Relaxed structures from a DFT study of one N2 molecule in amorphous SiO2 of low density

They can include metastable forms, forms that only their symmetry keeps from distorting, and reference structures, such as a clean host or a free molecule. Many lattices were held, and may come from another functional. Learned potentials proposed many of the starting structures, and made any amorphous part.

A cell of the film with one added N2 (2 N, 72 O and 36 Si atoms), relaxed in r2SCAN+rVV10:
110
Lattice="12.4494 0.5335 -0.5064 0.535 12.3085 0.1234 -0.499 0.114 12.1183" pbc="T T T"
O 7.371 6.504 -0.168
O 11.592 1.911 -0.062
Si 7.763 3.297 0.019
Si 4.254 9.175 0.032
Si 11.558 10.506 -0.003
Si 10.758 3.219 0.385
O 9.188 2.826 0.647
O 11.16 6.364 0.606
O 2.894 9.68 0.744
Si 6.321 5.661 0.753
O 10.338 10.076 0.962
O 6.938 4.199 1.085
Si 2.035 6.278 1.23
O 1.201 7.668 1.2
O 5.155 8.565 1.232
O 0.416 10.139 1.452
O 11.468 3.974 1.648
Si 1.669 9.157 1.649
Si 11.979 5.523 1.75
O 1.124 5.132 1.917
O 3.41 6.602 2.034
O 6.005 6.347 2.187
Si 4.797 7.411 2.324
Si 10.268 9.865 2.563
O 11.241 8.657 3.017
O 8.719 9.584 2.983
O 11.696 6.108 3.226
O 2.117 9.091 3.19
O 10.764 11.202 3.36
O 4.607 8.131 3.748
O 6.616 10.901 4.002
Si 11.666 7.498 4.059
O 3.942 10.669 4.06
Si 3.394 9.14 4.171
Si 7.938 10.024 4.331
O 9.507 0.926 4.773
Si 5.245 11.236 4.812
Si 10.366 11.654 4.864
O 4.674 0.523 4.996
O 0.67 7.24 5.216
O 10.561 7.454 5.242
O 7.484 8.757 5.21
O 8.988 10.876 5.249
O 7.009 1.644 5.507
O 2.901 8.651 5.613
O 9.012 3.319 5.718
Si 8.597 1.757 5.808
O 11.538 11.288 5.907
Si 5.59 1.22 6.15
O 5.204 10.449 6.236
Si 1.684 7.868 6.319
O 4.823 2.495 6.771
O 7.524 5.27 6.765
Si 10.186 7.038 6.758
Si 7.431 8.474 6.801
Si 8.859 4.396 6.913
O 10.088 5.426 6.873
O 6.191 7.455 7.064
Si 12.458 10.789 7.122
O 2.301 6.654 7.202
O 8.837 7.791 7.223
O 0.916 8.998 7.179
O 8.891 1.209 7.318
O 6.396 12.407 7.431
O 5.165 5.003 7.629
Si 5.961 10.849 7.611
Si 6.418 5.988 7.697
O 7.212 9.819 7.699
O 11.355 7.445 7.772
Si 4.469 3.578 7.921
O 2.904 4.023 7.867
O 0.929 11.476 8.223
O 8.746 3.6 8.321
Si 2.376 5.492 8.335
O 11.571 10.267 8.392
Si 8.644 2.023 8.707
O 0.878 5.276 8.894
Si 12.328 6.932 8.948
O 4.974 10.72 8.873
O 6.819 6.259 9.239
O 7.187 1.623 9.271
O 4.926 2.96 9.355
O 3.323 5.978 9.562
Si 12.361 9.688 9.699
O 9.796 1.732 9.77
Si 1.355 11.659 9.795
O 0.648 7.748 9.917
O 2.914 12.07 9.915
Si 5.814 1.818 10.114
O 11.597 6.349 10.229
Si 4.441 11.551 10.158
O 4.911 0.485 10.263
O -0.143 0.405 10.448
O 1.104 10.216 10.513
Si 7.56 5.97 10.625
O 9.053 6.57 10.555
Si 10.901 1.095 10.742
O 7.549 4.359 10.845
O 11.331 9.532 10.938
Si 3.332 6.435 11.098
O 3.497 8.052 11.132
Si 10.402 5.973 11.198
O 10.311 4.362 11.257
N 2.377 2.639 11.441
N 1.33 3.014 11.439
O 4.455 10.537 11.419
O 10.799 12.01 11.362
O 6.297 2.225 11.614
O 1.954 5.979 11.839
O 4.506 5.678 11.924

A cell of the film with one added N2 (2 N, 72 O and 36 Si atoms), relaxed in r2SCAN+rVV10:
110
Lattice="12.5069 0.0057 0.1266 0.0006 11.9632 -0.1631 0.1262 -0.1593 12.4645" pbc="T T T"
O 10.302 1.192 0.088
O 6.262 5.504 0.238
Si 12.25 10.353 0.171
O 3.671 3.171 0.603
Si 6.964 1.166 0.675
Si 3.823 1.569 0.725
Si 7.507 6.379 0.783
O 0.585 11.531 0.797
O 5.382 1.207 1.114
O 3.267 5.666 1.13
Si 2.493 7.082 1.125
Si 12.115 5.762 1.16
O 0.903 6.722 1.185
O 11.25 9.572 1.18
Si 9.765 1.117 1.635
O 8.557 5.417 1.55
O 2.799 0.967 1.804
O 8.147 1.342 1.768
O 10.879 6.558 1.832
O 7.05 7.528 1.847
O 12.257 4.343 1.943
Si 1.601 11.914 2.009
O 10.126 11.672 2.195
O 10.528 2.305 2.392
O 2.965 7.999 2.357
O 8.79 9.412 2.442
Si 10.276 10.066 2.385
O 2.264 10.546 2.534
Si 9.643 5.905 2.664
Si 11.292 3.576 3.001
Si 7.923 8.179 3.056
O 0.746 0.692 3.319
Si 2.413 9.16 3.336
O 10.183 4.65 3.519
O 8.964 7.037 3.593
O 11.023 9.598 3.732
O 0.975 8.658 3.854
O 12.238 3.078 4.191
O 6.941 8.57 4.272
Si 0.345 1.665 4.534
O 3.408 9.386 4.574
Si 12.153 9.103 4.759
O 11.726 0.924 5.529
O 1.611 2.007 5.473
O 11.674 7.83 5.629
O 12.484 10.367 5.735
Si 6.796 8.933 5.844
O 9.949 11.057 5.771
O 7.411 10.422 6.039
Si 3.735 9.522 6.145
Si 11.439 11.534 6.166
O 5.257 8.99 6.322
O 3.502 11.056 6.629
O 7.676 7.902 6.766
Si 8.748 10.857 6.815
Si 1.761 2.445 7.021
O 2.734 8.622 7.021
O 1.876 4.038 7.18
Si 11.726 7.275 7.151
O 12.313 5.757 7.251
O 3.04 1.608 7.566
O 10.199 7.285 7.672
O 8.546 0.28 7.759
O 11.511 11.805 7.763
O 0.463 2.023 7.906
Si 8.835 8.114 7.906
O 0.252 8.195 7.904
O 9.173 9.7 7.878
Si 2.989 0.039 7.998
Si 1.071 5.181 7.985
O 2.124 6.393 8.199
Si 1.854 7.995 8.205
O 1.481 11.683 8.369
Si 0.128 0.629 8.659
O 3.951 11.771 9.083
Si 8.366 0.434 9.343
N 10.181 3.735 9.417
O 0.543 4.614 9.428
O 8.312 7.689 9.359
O 7.865 1.949 9.548
O 2.309 8.645 9.634
N 9.697 4.704 9.672
O 7.295 11.277 9.663
O 9.682 0.159 10.2
O 12.126 0.942 10.297
O 5.428 1.621 10.397
O 6.597 4.072 10.35
O 6.153 6.692 10.459
Si 4.502 0.309 10.644
Si 6.776 2.496 10.591
O 1.031 6.757 10.731
Si 7.472 7.621 10.712
Si 0.726 5.189 10.926
Si 1.825 8.104 11.091
Si 6.788 10.669 11.078
O 5.209 10.967 11.128
Si 10.922 0.288 11.195
O 4.299 4.88 11.199
Si 5.856 5.263 11.16
O 7.07 9.106 11.192
O 11.454 10.797 11.463
O 1.871 4.347 11.719
O 3.445 0.777 11.77
O 0.89 9.175 11.82
O 8.296 6.933 11.935
O 7.301 2.231 12.098
O 11.959 5.2 12.064
O 2.957 7.702 12.186
O 7.44 11.522 12.296
Si 3.335 4.401 12.408

A cell of the film with one added N2 (2 N, 72 O and 36 Si atoms), relaxed in r2SCAN+rVV10:
110
Lattice="12.5069 0.0057 0.1266 0.0006 11.9632 -0.1631 0.1262 -0.1593 12.4645" pbc="T T T"
O 10.31 1.173 0.106
O 6.274 5.508 0.247
Si 12.27 10.347 0.201
O 3.688 3.176 0.586
Si 6.979 1.163 0.684
Si 3.839 1.576 0.71
Si 7.518 6.382 0.792
O 0.594 11.532 0.825
O 5.395 1.207 1.111
O 3.284 5.66 1.141
Si 2.509 7.076 1.125
Si 12.13 5.755 1.206
O 0.92 6.715 1.21
O 11.273 9.563 1.21
O 8.572 5.426 1.561
Si 9.772 1.107 1.653
O 2.802 0.991 1.785
O 8.154 1.329 1.787
O 10.899 6.558 1.882
O 7.055 7.529 1.855
O 12.269 4.336 1.989
Si 1.626 11.927 2.02
O 10.138 11.666 2.218
O 2.992 8.016 2.336
O 10.531 2.303 2.4
O 8.799 9.406 2.441
Si 10.285 10.059 2.403
O 2.327 10.572 2.537
Si 9.648 5.904 2.689
Si 11.288 3.568 3.031
Si 7.928 8.181 3.064
O 0.778 0.694 3.342
Si 2.436 9.172 3.319
O 10.174 4.64 3.542
O 8.959 7.036 3.612
O 0.976 8.686 3.788
O 11.01 9.585 3.76
O 12.207 3.048 4.232
N 1.722 5.597 4.291
O 6.948 8.588 4.277
Si 0.353 1.65 4.562
O 3.404 9.359 4.584
N 2.728 5.774 4.73
Si 12.171 9.081 4.746
O 1.615 2.026 5.492
O 11.76 0.877 5.563
O 11.736 7.78 5.597
O 12.509 10.321 5.75
O 9.976 11.014 5.815
Si 6.806 8.94 5.851
O 7.424 10.427 6.06
Si 3.737 9.499 6.152
Si 11.47 11.486 6.198
O 5.266 8.992 6.326
O 3.49 11.03 6.636
O 7.683 7.902 6.768
Si 8.759 10.85 6.847
Si 1.766 2.428 7.05
O 2.754 8.582 7.033
Si 11.745 7.256 7.132
O 1.876 4.016 7.242
O 12.317 5.736 7.258
O 3.05 1.588 7.575
O 10.214 7.3 7.631
O 8.579 0.287 7.772
O 11.554 11.748 7.796
O 0.472 1.985 7.929
Si 8.843 8.102 7.908
O 0.261 8.182 7.891
O 9.148 9.696 7.928
Si 3.013 0.021 8.013
Si 1.054 5.163 8.023
O 2.113 6.371 8.238
Si 1.857 7.975 8.214
O 1.52 11.664 8.424
Si 0.155 0.593 8.693
O 4.013 11.767 9.07
Si 8.399 0.45 9.356
O 8.345 7.624 9.356
O 0.494 4.611 9.46
O 7.938 1.978 9.574
O 2.299 8.635 9.641
O 7.302 11.316 9.667
O 9.706 0.132 10.214
O 12.142 0.922 10.323
O 5.484 1.617 10.394
O 6.621 4.08 10.365
O 6.165 6.7 10.47
Si 4.548 0.31 10.637
Si 6.822 2.506 10.603
O 0.986 6.767 10.749
Si 7.496 7.614 10.709
Si 0.702 5.194 10.953
Si 1.819 8.094 11.098
Si 6.817 10.676 11.075
O 5.236 10.962 11.135
Si 10.937 0.267 11.218
O 4.312 4.89 11.198
Si 5.87 5.268 11.169
O 7.122 9.115 11.155
O 11.47 10.778 11.489
O 3.478 0.784 11.749
O 1.879 4.369 11.72
O 8.31 6.933 11.943
O 0.924 9.179 11.857
O 7.329 2.233 12.115
O 11.958 5.189 12.114
O 2.963 7.666 12.17
O 7.462 11.52 12.303
Si 3.346 4.41 12.404

A cell of the film with one added N2 (2 N, 72 O and 36 Si atoms), relaxed in r2SCAN+rVV10:
110
Lattice="12.5069 0.0057 0.1266 0.0006 11.9632 -0.1631 0.1262 -0.1593 12.4645" pbc="T T T"
O 10.317 1.179 0.105
Si 12.25 10.343 0.185
O 6.251 5.513 0.261
O 3.651 3.163 0.619
Si 6.981 1.171 0.672
Si 3.831 1.563 0.709
Si 7.497 6.389 0.802
O 0.588 11.515 0.814
O 5.396 1.219 1.095
O 3.262 5.654 1.136
Si 2.492 7.072 1.129
Si 12.114 5.756 1.185
O 0.901 6.717 1.199
O 11.231 9.574 1.184
Si 9.771 1.117 1.65
O 8.548 5.428 1.567
O 2.824 0.925 1.782
O 8.152 1.339 1.78
O 10.877 6.557 1.851
O 7.045 7.542 1.862
O 12.262 4.346 1.984
Si 1.609 11.907 2.019
O 10.133 11.679 2.222
O 2.972 8.001 2.348
O 10.524 2.314 2.4
Si 10.276 10.072 2.401
O 8.787 9.426 2.464
O 2.254 10.545 2.582
Si 9.636 5.912 2.68
Si 11.281 3.58 3.028
Si 7.92 8.191 3.072
O 0.761 0.726 3.307
Si 2.412 9.14 3.348
O 10.169 4.654 3.538
O 8.961 7.048 3.606
O 11.036 9.599 3.737
O 0.974 8.618 3.847
N 5.459 11.741 3.838
O 12.203 3.069 4.232
O 6.94 8.579 4.29
Si 0.343 1.661 4.545
N 5.463 0.741 4.557
O 3.4 9.342 4.594
Si 12.16 9.08 4.758
O 11.749 0.882 5.539
O 1.611 2.015 5.475
O 11.665 7.812 5.625
O 12.517 10.333 5.74
O 9.982 11.005 5.813
Si 6.803 8.94 5.861
O 7.43 10.424 6.063
Si 3.735 9.506 6.159
Si 11.473 11.495 6.187
O 5.265 9.003 6.339
O 3.489 11.044 6.624
O 7.678 7.9 6.778
Si 8.766 10.845 6.85
Si 1.766 2.44 7.026
O 2.751 8.602 7.049
O 1.87 4.03 7.203
Si 11.724 7.266 7.15
O 12.31 5.749 7.25
O 3.052 1.605 7.555
O 10.201 7.286 7.679
O 8.584 0.286 7.766
O 11.557 11.766 7.783
O 0.474 2.001 7.912
Si 8.832 8.101 7.925
O 0.253 8.189 7.897
O 9.152 9.692 7.933
Si 3.014 0.04 8
Si 1.052 5.169 8.003
O 2.109 6.378 8.226
Si 1.849 7.982 8.218
O 1.523 11.684 8.416
Si 0.157 0.612 8.681
O 4.017 11.788 9.055
Si 8.396 0.461 9.348
O 0.502 4.605 9.439
O 8.311 7.633 9.367
O 7.925 1.988 9.552
O 2.292 8.635 9.649
O 7.305 11.321 9.665
O 9.702 0.16 10.211
O 12.14 0.943 10.31
O 5.477 1.639 10.389
O 6.627 4.096 10.371
O 6.132 6.706 10.487
Si 4.543 0.331 10.626
Si 6.822 2.519 10.593
O 1.001 6.748 10.742
Si 7.465 7.62 10.72
Si 0.703 5.178 10.938
Si 1.811 8.086 11.102
Si 6.809 10.687 11.072
O 5.23 10.985 11.127
Si 10.939 0.283 11.209
O 4.304 4.857 11.209
Si 5.854 5.267 11.181
O 7.095 9.123 11.162
O 11.474 10.791 11.464
O 3.469 0.8 11.736
O 1.866 4.344 11.714
O 0.89 9.155 11.85
O 8.284 6.939 11.95
O 7.338 2.236 12.1
O 11.952 5.181 12.094
O 2.954 7.675 12.181
O 7.461 11.525 12.299
Si 3.327 4.391 12.412

A cell of the film with one added N2 (2 N, 72 O and 36 Si atoms), relaxed in r2SCAN+rVV10:
110
Lattice="12.5069 0.0057 0.1266 0.0006 11.9632 -0.1631 0.1262 -0.1593 12.4645" pbc="T T T"
O 10.335 1.179 0.119
Si 12.279 10.35 0.203
O 6.283 5.516 0.266
O 3.69 3.177 0.626
Si 7.001 1.168 0.69
Si 3.856 1.576 0.727
Si 7.528 6.394 0.806
O 0.607 11.533 0.828
O 5.417 1.217 1.118
Si 2.52 7.083 1.139
O 3.297 5.668 1.155
Si 12.143 5.761 1.22
O 0.932 6.722 1.222
O 11.276 9.57 1.209
O 8.583 5.437 1.571
Si 9.794 1.115 1.665
O 2.834 0.959 1.798
O 8.175 1.336 1.794
O 10.91 6.565 1.891
O 7.071 7.544 1.867
O 12.285 4.348 2.013
Si 1.629 11.928 2.031
O 10.161 11.675 2.233
O 3.003 8.027 2.346
O 10.548 2.312 2.413
Si 10.305 10.067 2.415
O 8.817 9.42 2.468
O 2.289 10.568 2.582
Si 9.659 5.914 2.7
Si 11.298 3.579 3.049
Si 7.942 8.192 3.08
O 0.781 0.733 3.328
Si 2.442 9.164 3.348
O 10.18 4.649 3.553
O 8.974 7.046 3.624
O 1.004 8.642 3.845
O 11.051 9.59 3.759
O 12.207 3.066 4.261
O 6.958 8.591 4.291
N 2.158 5.611 4.414
Si 0.362 1.664 4.569
O 3.43 9.362 4.597
Si 12.187 9.073 4.768
N 3.098 5.943 4.908
O 1.629 2.031 5.496
O 11.779 0.874 5.565
O 11.716 7.786 5.622
O 12.529 10.319 5.764
O 9.996 11.01 5.821
Si 6.822 8.942 5.866
O 7.443 10.428 6.073
Si 3.756 9.501 6.167
Si 11.489 11.486 6.205
O 5.285 8.995 6.348
O 3.509 11.033 6.65
O 7.702 7.902 6.777
Si 8.781 10.848 6.858
O 2.768 8.587 7.045
Si 1.779 2.432 7.054
O 1.89 4.02 7.249
Si 11.751 7.255 7.153
O 12.329 5.737 7.273
O 3.063 1.593 7.578
O 10.224 7.29 7.668
O 8.601 0.287 7.78
O 11.568 11.753 7.803
O 0.484 1.989 7.931
Si 8.855 8.102 7.924
O 0.273 8.183 7.902
O 9.17 9.694 7.938
Si 3.028 0.028 8.022
Si 1.068 5.164 8.035
O 2.126 6.373 8.247
Si 1.87 7.977 8.224
O 1.534 11.67 8.431
Si 0.17 0.598 8.699
O 4.025 11.78 9.082
Si 8.415 0.458 9.363
O 8.34 7.631 9.368
O 0.513 4.609 9.473
O 7.949 1.986 9.571
O 2.312 8.635 9.652
O 7.32 11.322 9.676
O 9.719 0.15 10.226
O 12.158 0.931 10.328
O 5.498 1.633 10.399
O 6.645 4.092 10.381
O 6.164 6.706 10.489
Si 4.562 0.328 10.646
Si 6.841 2.515 10.608
Si 7.495 7.621 10.722
O 1.005 6.763 10.761
Si 0.719 5.191 10.967
Si 1.832 8.095 11.109
Si 6.829 10.686 11.085
O 5.25 10.982 11.146
Si 10.954 0.277 11.227
O 4.328 4.873 11.219
Si 5.881 5.27 11.188
O 7.121 9.123 11.166
O 11.485 10.784 11.488
O 1.892 4.366 11.739
O 3.494 0.805 11.758
O 0.929 9.177 11.862
O 8.315 6.943 11.954
O 7.353 2.234 12.117
O 11.974 5.189 12.129
O 2.976 7.673 12.184
O 7.48 11.523 12.313
Si 3.357 4.407 12.428

A cell of the film with one added N2 (2 N, 72 O and 36 Si atoms), relaxed in r2SCAN+rVV10:
110
Lattice="12.5069 0.0057 0.1266 0.0006 11.9632 -0.1631 0.1262 -0.1593 12.4645" pbc="T T T"
Si 3.265 4.6 0.033
O 6.357 5.507 0.225
Si 12.249 10.34 0.196
N 0.691 2.207 0.372
Si 6.978 1.178 0.637
Si 3.825 1.61 0.725
Si 7.552 6.467 0.73
O 3.542 3.204 0.792
O 0.533 11.527 0.842
O 5.403 1.29 1.066
Si 2.568 7.135 1.114
O 3.408 5.755 1.168
O 11.174 9.595 1.151
Si 12.176 5.823 1.315
O 0.994 6.74 1.275
O 8.67 5.565 1.458
Si 9.764 1.086 1.619
O 2.915 0.76 1.731
O 8.145 1.29 1.756
O 7.048 7.587 1.801
O 10.97 6.653 2.009
O 12.276 4.415 2.125
Si 1.574 -0.011 2.18
O 10.518 2.36 2.248
O 3.007 8.161 2.271
O 10.163 11.699 2.279
Si 10.267 10.078 2.409
O 8.761 9.472 2.482
Si 9.648 5.988 2.684
O 2.039 10.597 2.744
Si 11.193 3.597 3.027
Si 7.877 8.226 3.046
O 0.799 0.97 3.188
Si 2.361 9.157 3.369
O 10.055 4.657 3.496
O 8.905 7.084 3.604
O 11.051 9.515 3.699
O 0.984 8.478 3.869
O 6.851 8.597 4.231
O 11.971 3.052 4.31
Si 0.307 1.722 4.512
O 3.371 9.353 4.598
Si 12.143 8.952 4.735
O 1.544 2.174 5.438
O 11.845 0.753 5.455
O 11.622 7.692 5.602
O 12.472 10.198 5.734
O 9.943 11.015 5.703
Si 6.751 8.947 5.809
O 7.389 10.429 5.991
Si 11.459 11.407 6.107
Si 3.697 9.502 6.165
O 5.229 9 6.337
O 3.458 11.036 6.642
O 7.647 7.899 6.693
Si 8.74 10.845 6.756
Si 1.688 2.471 7.016
O 2.708 8.59 7.045
Si 11.67 7.223 7.157
O 1.828 4.038 7.311
O 12.249 5.714 7.343
O 2.966 1.603 7.497
O 8.554 0.26 7.719
O 10.141 7.263 7.67
O 11.499 11.705 7.697
O 9.146 9.686 7.823
O 0.381 1.978 7.854
Si 8.781 8.107 7.856
O 0.195 8.187 7.865
Si 2.95 0.055 7.982
Si 1.005 5.175 8.1
Si 1.787 8.001 8.217
O 2.053 6.399 8.284
O 1.456 11.676 8.374
Si 12.577 0.58 8.728
O 3.941 -0.08 9.216
Si 8.36 0.374 9.307
O 8.2 7.709 9.292
O 8.018 1.929 9.565
O 0.483 4.628 9.554
O 2.22 8.69 9.637
O 7.186 11.305 9.589
O 9.617 -0.084 10.184
O 11.994 0.878 10.205
O 5.535 1.676 10.314
O 6.74 4.098 10.317
O 6.096 6.668 10.458
Si 4.517 0.445 10.595
Si 6.898 2.516 10.557
Si 7.376 7.662 10.655
O 0.887 6.847 10.756
Si 0.694 5.271 11.025
Si 6.699 10.712 11.022
Si 10.87 0.15 11.144
Si 1.798 8.123 11.1
O 6.916 9.136 11.104
O 5.137 11.079 11.125
Si 5.926 5.217 11.164
O 4.416 4.696 11.273
O 11.542 10.716 11.393
O 3.476 1.009 11.689
O 1.949 4.564 11.775
O 8.269 7.048 11.868
N 0.208 2.508 12.03
O 0.974 9.18 11.967
O 7.37 2.25 12.082
O 2.98 7.637 12.105
O 11.983 5.251 12.23
O 7.406 11.534 12.232
O 10.369 0.865 12.517

A cell of the film with one added N2 (2 N, 72 O and 36 Si atoms), relaxed in r2SCAN+rVV10:
110
Lattice="12.5069 0.0057 0.1266 0.0006 11.9632 -0.1631 0.1262 -0.1593 12.4645" pbc="T T T"
Si 3.245 4.53 -0.008
O 10.349 1.167 0.14
Si 12.287 10.329 0.212
O 6.299 5.479 0.288
Si 7.01 1.135 0.716
O 3.705 3.14 0.652
Si 3.864 1.538 0.766
Si 7.546 6.355 0.827
O 0.624 11.505 0.839
O 5.427 1.183 1.15
O 3.307 5.638 1.176
Si 12.158 5.738 1.22
O 0.945 6.698 1.24
Si 2.536 7.056 1.17
O 11.288 9.548 1.222
O 8.598 5.396 1.595
Si 9.808 1.092 1.684
O 2.845 0.929 1.846
O 8.188 1.314 1.812
O 10.92 6.535 1.889
O 7.093 7.509 1.885
O 12.299 4.321 2.007
Si 1.639 11.887 2.054
O 10.171 11.649 2.248
O 10.565 2.284 2.44
O 3.014 7.976 2.398
Si 10.321 10.043 2.432
O 8.834 9.391 2.491
O 2.293 10.518 2.587
Si 9.68 5.883 2.714
Si 11.326 3.552 3.057
Si 7.963 8.159 3.099
O 0.785 0.677 3.357
Si 2.455 9.129 3.381
O 10.216 4.626 3.571
O 8.998 7.015 3.64
O 11.074 9.57 3.774
O 1.021 8.614 3.898
O 12.261 3.047 4.254
O 6.977 8.552 4.311
Si 0.38 1.634 4.582
O 3.449 9.356 4.62
Si 12.199 9.065 4.801
O 1.647 1.98 5.519
O 11.77 0.878 5.577
O 11.715 7.792 5.668
O 12.537 10.325 5.781
O 10 11.002 5.828
Si 6.837 8.908 5.885
O 7.455 10.396 6.085
Si 3.776 9.492 6.19
Si 11.489 11.488 6.217
O 5.299 8.964 6.366
O 3.541 11.025 6.673
O 7.717 7.872 6.801
Si 8.791 10.822 6.868
Si 1.797 2.414 7.068
O 2.778 8.588 7.067
O 1.908 4.006 7.235
Si 11.764 7.244 7.193
O 12.347 5.726 7.299
O 3.079 1.579 7.61
O 10.239 7.263 7.712
O 8.599 0.252 7.801
O 11.564 11.759 7.813
Si 8.869 8.079 7.95
O 0.292 8.166 7.943
O 9.196 9.669 7.942
Si 3.036 0.011 8.043
O 0.5 1.985 7.952
Si 1.102 5.15 8.037
O 2.158 6.361 8.249
Si 1.893 7.964 8.249
O 1.532 11.652 8.424
Si 0.175 0.59 8.71
O 4.006 11.745 9.122
Si 8.408 0.417 9.383
O 8.342 7.636 9.395
O 0.569 4.586 9.48
O 7.897 1.931 9.571
O 2.346 8.614 9.678
O 7.337 11.263 9.708
N 9.758 4.631 9.791
N 10.181 3.666 10.146
O 9.722 0.154 10.247
O 12.174 0.91 10.344
O 5.468 1.6 10.445
O 6.639 4.049 10.402
O 6.18 6.668 10.511
Si 6.819 2.471 10.63
Si 4.548 0.284 10.687
O 1.066 6.728 10.78
Si 7.506 7.59 10.752
Si 0.76 5.161 10.978
Si 1.861 8.076 11.135
Si 6.834 10.644 11.12
Si 10.963 0.269 11.242
O 4.337 4.847 11.247
Si 5.892 5.236 11.211
O 7.119 9.08 11.223
O 5.255 10.942 11.172
O 11.488 10.773 11.506
O 3.487 0.748 11.811
O 1.907 4.318 11.767
O 0.927 9.15 11.862
O 8.334 6.899 11.972
O 7.356 2.193 12.131
O 12.001 5.176 12.125
O 2.994 7.673 12.229
O 7.485 11.488 12.344

A cell of the film with one added N2 (2 N, 72 O and 36 Si atoms), relaxed in r2SCAN+rVV10:
110
Lattice="12.318 -0.1508 -0.2036 -0.1481 12.188 0.2682 -0.2065 0.2695 12.4608" pbc="T T T"
O 3.634 2.756 0.294
O 5.881 11.712 0.329
Si 11.79 1.932 0.437
O 5.24 9.156 0.439
O 9.291 11.205 0.512
Si 12.052 7.135 0.585
O 1.075 2.357 0.733
O 6.139 2.025 0.818
O 10.887 3.187 0.844
O 3.431 11.035 0.824
Si 5.069 3.244 0.863
Si 10.451 4.713 1.016
O 11.818 5.593 1.025
Si 4.278 7.995 1.044
Si 10.818 11.354 1.059
O 11.312 0.664 1.345
O 5.172 6.97 1.879
O 0 8.118 2.119
O 3.23 8.739 2.051
Si 2.852 10.322 2.154
O 11.058 10.262 2.222
O 1.256 10.469 2.166
O 4.941 3.711 2.388
O 9.612 4.847 2.382
Si 0.073 9.564 2.793
O 7.561 6.519 2.852
N 7.6 0.055 3.111
Si 6.02 6.881 3.241
Si 8.421 5.232 3.373
O 7.372 3.991 3.537
O 3.425 10.994 3.503
N 6.607 0.293 3.55
Si 5.751 4.076 3.734
O 5.434 5.629 4.112
O 5.928 8.253 4.102
O 0.357 9.252 4.344
O 3.519 1.015 4.668
O 9.088 5.647 4.79
O 5.264 3.071 4.875
Si 3.097 11.615 4.963
O 1.553 11.302 5.415
Si 4.289 2.053 5.642
O 9.96 8.079 5.591
Si 6.347 8.5 5.661
Si 0.971 9.806 5.731
Si 8.97 6.804 5.893
O 7.073 9.934 5.874
O 7.425 7.331 6.008
O 4.037 10.855 6.055
O 2.258 8.961 6.302
O 3.189 2.934 6.452
O 9.592 10.556 6.453
O 7.686 0.142 6.623
O 5.196 1.144 6.614
O 4.976 8.464 6.555
O 12.043 9.591 6.557
Si 10.477 9.201 6.672
Si 3.725 9.47 6.856
Si 8.045 10.778 6.869
O 9.439 6.193 7.33
Si 6.429 0.673 7.516
Si 2.902 3.038 8.036
O 10.186 8.551 8.14
O 3.63 9.713 8.449
O 7.928 10.231 8.394
O 1.887 1.86 8.464
O 6.811 1.933 8.476
O 2.261 4.455 8.525
Si 9.389 7.203 8.6
O 4.326 2.821 8.759
O 5.824 11.624 8.761
O 7.799 7.412 8.867
Si 5.751 2.65 9.475
Si 6.781 10.527 9.498
O 2.183 11.614 9.542
Si 1.605 0.808 9.648
O 0.023 0.453 9.67
Si 3.07 10.313 9.84
O 6.132 9.104 9.915
O 6.315 4.083 9.983
Si 2.379 5.03 10.045
O 10.013 6.68 9.995
O 1.877 6.556 10.202
Si 6.96 7.749 10.205
O 3.926 5.012 10.42
O 9.634 12.269 10.485
O 5.91 6.622 10.615
O 2.205 9.158 10.573
Si 11.308 0.359 10.68
O 5.452 1.716 10.763
Si 5.44 5.126 10.882
O 4.226 10.833 10.854
O 7.402 11.068 10.878
O 2.062 1.444 11.083
O 1.617 4.046 11.089
O 11.309 1.848 11.335
Si 2.043 7.732 11.307
O 8.062 7.818 11.402
Si 9.452 6.99 11.498
Si 8.459 12.047 11.585
O 7.85 1.24 11.721
Si 2.003 2.775 12.035
Si 6.274 1.276 12.084
O 0.734 7.737 12.223
O 11.525 11.484 12.151
O 9.314 5.563 12.268
O 3.312 7.482 12.302
O 10.491 7.92 12.314
O 5.488 4.727 12.445
Si 4.552 10.9 12.431
